Relaxed structures from a DFT study of Bi on P's site at the antiphase boundary on (110) in GaP (F-43m); after sliding sideways from the ideal structure

They can include metastable forms, forms that only their symmetry keeps from distorting, and reference structures, such as a clean host or a free molecule. Many lattices were held, and may come from another functional. Learned potentials proposed many of the starting structures, and made any amorphous part.

A periodic cell with the fault and a point defect at one site (1 Bi, 108 Ga and 107 P atoms), relaxed in r2SCAN:
216
Lattice="0 10.9329 0 -11.5961 0 0 0 0 34.8195" pbc="T T T"
P -7.731 4.302 0.938
P -3.866 4.301 0.938
P 0 4.302 0.938
P -7.731 9.768 0.937
P -3.866 9.769 0.938
P -0.001 9.768 0.937
Ga -9.664 2.938 0.952
Ga -5.799 2.937 0.955
Ga -1.933 2.938 0.955
Ga -9.664 8.404 0.955
Ga -5.798 8.404 0.955
Ga -1.934 8.404 0.955
Ga -7.731 0.205 2.855
Ga -3.866 0.206 2.856
Ga -0.001 0.205 2.855
P -9.664 1.57 2.891
P -5.799 1.57 2.897
P -1.933 1.57 2.897
Ga -7.731 5.671 2.857
Ga -3.866 5.67 2.857
Ga -0.001 5.672 2.857
P -9.664 7.036 2.897
P -5.798 7.036 2.895
P -1.934 7.036 2.895
Ga -9.664 2.956 4.819
Ga -5.8 2.954 4.83
Ga -1.933 2.955 4.831
P -7.732 4.314 4.777
P -3.866 4.312 4.777
P -0.001 4.315 4.777
Ga -9.664 8.421 4.829
Ga -5.797 8.421 4.827
Ga -1.935 8.421 4.827
P -7.731 9.778 4.773
P -3.866 9.781 4.775
P -0.002 9.778 4.773
P -9.664 1.5 6.725
P -5.801 1.5 6.745
P -1.932 1.5 6.745
P -9.664 6.973 6.747
P -5.798 6.971 6.743
P -1.935 6.971 6.743
Ga -7.733 0.082 6.781
Ga -3.866 0.085 6.785
Ga 0 0.083 6.781
Ga -7.732 5.556 6.785
Ga -3.866 5.552 6.785
Ga -0.001 5.556 6.785
P -9.665 2.591 8.64
Ga -7.732 4.011 8.627
Ga -3.867 4.001 8.624
Ga 0 4.011 8.627
Ga -7.73 9.474 8.629
Ga -3.867 9.475 8.631
Ga -0.003 9.474 8.629
P -5.803 2.592 8.664
P -1.93 2.593 8.665
P -9.665 8.057 8.672
P -5.798 8.055 8.667
P -1.935 8.055 8.667
Ga -9.665 1.142 10.541
Ga -5.805 1.147 10.584
Ga -1.929 1.147 10.585
P -7.731 5.244 10.641
P -3.867 5.229 10.635
P -0.002 5.244 10.642
Ga -9.664 6.601 10.589
Ga -5.79 6.594 10.576
Ga -1.943 6.594 10.576
P -7.733 10.714 10.637
P -3.867 10.734 10.63
P -0.001 10.714 10.637
P -9.664 2.525 12.463
P -5.798 2.526 12.528
P -1.935 2.526 12.528
P -9.665 7.988 12.52
P -5.769 7.994 12.493
P -1.964 7.994 12.492
Ga -7.709 9.326 12.54
Ga -0.024 9.326 12.54
Ga -7.726 3.891 12.569
Ga -3.866 3.896 12.574
Ga -0.006 3.892 12.569
Ga -3.867 9.388 12.551
Ga -9.665 1.024 14.282
Ga -5.803 1.165 14.472
Ga -1.93 1.165 14.472
P -7.699 5.312 14.462
P -3.866 5.266 14.497
P -0.034 5.312 14.463
Ga -9.664 6.637 14.478
Ga -5.775 6.665 14.452
Ga -1.958 6.665 14.452
P -7.702 10.677 14.459
P -3.866 10.735 14.494
P -0.031 10.677 14.459
Bi -9.663 2.52 16.428
P -5.767 2.525 16.427
P -1.965 2.526 16.427
Ga -3.866 3.893 16.426
Ga -7.552 4.041 16.426
Ga -0.177 4.04 16.426
P -9.664 7.993 16.426
P -5.792 7.999 16.426
P -1.94 7.999 16.426
Ga -7.732 9.358 16.426
Ga -3.866 9.375 16.427
Ga 0 9.358 16.426
Ga -5.802 1.165 18.381
Ga -1.929 1.165 18.381
P -7.697 5.313 18.39
P -3.865 5.266 18.356
P -0.033 5.313 18.389
Ga -9.663 6.637 18.375
Ga -5.773 6.665 18.401
Ga -1.957 6.665 18.401
P -7.701 10.677 18.393
P -3.865 10.734 18.36
P -0.031 10.676 18.393
Ga -9.664 1.023 18.572
P -5.797 2.526 20.325
P -1.933 2.527 20.325
Ga -7.725 3.892 20.284
Ga -3.865 3.896 20.279
Ga -0.005 3.893 20.283
P -9.663 7.988 20.332
Ga -7.708 9.327 20.313
Ga -0.022 9.326 20.313
Ga -3.865 9.389 20.304
P -9.663 2.525 20.39
P -5.768 7.995 20.36
P -1.963 7.995 20.36
P -7.729 5.245 22.211
P -3.865 5.23 22.218
P -0.001 5.245 22.211
P -7.731 10.715 22.216
P -3.865 10.736 22.223
P 0.001 10.715 22.216
Ga -9.663 1.144 22.312
Ga -5.803 1.148 22.269
Ga -1.927 1.148 22.268
Ga -9.663 6.602 22.264
Ga -5.788 6.595 22.277
Ga -1.941 6.595 22.277
P -9.663 2.594 24.212
P -5.801 2.594 24.188
P -1.928 2.595 24.187
Ga -11.595 4.013 24.226
Ga -7.731 4.013 24.226
Ga -3.865 4.002 24.23
P -9.663 8.059 24.18
P -5.796 8.057 24.185
P -1.933 8.057 24.185
Ga -7.729 9.476 24.225
Ga -3.865 9.477 24.223
Ga -0.001 9.476 24.225
Ga -11.594 0.086 26.071
Ga -7.732 0.086 26.071
Ga -3.865 0.088 26.067
P -9.663 1.504 26.128
P -5.799 1.503 26.108
P -1.931 1.503 26.108
Ga -7.73 5.559 26.067
Ga -3.865 5.555 26.067
Ga 0.001 5.559 26.067
P -9.663 6.975 26.106
P -5.796 6.973 26.11
P -1.934 6.974 26.11
Ga -9.663 2.959 28.034
Ga -5.798 2.957 28.022
Ga -1.931 2.957 28.022
Ga -9.663 8.424 28.024
Ga -5.796 8.424 28.025
Ga -1.933 8.424 28.025
P -7.73 4.318 28.076
P -3.865 4.315 28.076
P 0 4.318 28.076
P -7.729 9.781 28.079
P -3.865 9.784 28.077
P 0 9.781 28.08
Ga -7.73 0.207 29.998
Ga -3.865 0.208 29.996
Ga 0 0.207 29.998
P -9.663 1.572 29.962
P -5.798 1.573 29.955
P -1.932 1.573 29.955
Ga -7.73 5.674 29.996
Ga -3.865 5.672 29.996
Ga 0 5.674 29.996
P -9.663 7.038 29.956
P -5.796 7.038 29.957
P -1.933 7.039 29.957
Ga -9.663 2.94 31.9
Ga -5.798 2.939 31.898
Ga -1.932 2.939 31.898
P -7.73 4.304 31.915
P -3.865 4.303 31.914
P 0 4.304 31.915
Ga -9.663 8.406 31.898
Ga -5.797 8.406 31.898
Ga -1.933 8.406 31.898
P -7.73 9.769 31.915
P -3.865 9.771 31.914
P 0 9.769 31.915
Ga -7.73 0.204 33.837
Ga -3.865 0.206 33.836
Ga 0 0.205 33.837
P -9.663 1.57 33.836
P -5.798 1.571 33.836
P -1.932 1.571 33.836
Ga -7.73 5.672 33.836
Ga -3.865 5.671 33.836
Ga 0 5.672 33.837
P -9.663 7.037 33.836
P -5.797 7.037 33.836
P -1.933 7.037 33.836
